Relaxed structures: Pm-3m TaIr3(111) on R3m MoS2(0001)

1 cell of TaIr3(111) on 3 of MoS2(0001), with [1-10] along [10-10]; the film is strained by +0.1% and +0.1% in the plane and +0.1% along its normal. The learned potential PET-MAD placed the film on the substrate, for up to three pairs of terminations. DFT then relaxed up to 6 Å on each side of the interface, with the rest of the substrate held and the rest of the film rigid, and the same atoms of each slab alone.

The strained slab of Pm-3m TaIr3(111) alone (18 Ir and 6 Ta atoms), relaxed in r2SCAN+rVV10:
24
Lattice="0 5.5037 0 -4.7663 -2.7519 0 0 0 25.6" pbc="T T F"
Ir -0.803 1.407 7.249
Ir -3.141 2.757 7.249
Ir -0.809 4.097 7.246
Ta -3.167 0.013 7.272
Ir -3.966 -1.371 9.439
Ir -1.595 -0.002 9.438
Ir -3.966 1.367 9.438
Ta -1.588 2.749 9.363
Ir -4.762 0 11.674
Ir -2.38 1.376 11.674
Ta -4.763 2.753 11.7
Ir -2.381 4.128 11.674
Ta -3.177 -0.004 13.916
Ir -0.793 1.374 13.916
Ir -3.177 2.747 13.917
Ir -0.794 4.124 13.916
Ir -3.972 -1.38 16.163
Ir -1.587 -0.004 16.161
Ir -3.97 1.372 16.162
Ta -1.59 2.749 16.233
Ta -4.764 2.745 18.323
Ir -2.369 1.388 18.361
Ir -0.022 2.745 18.361
Ir -2.373 4.103 18.36
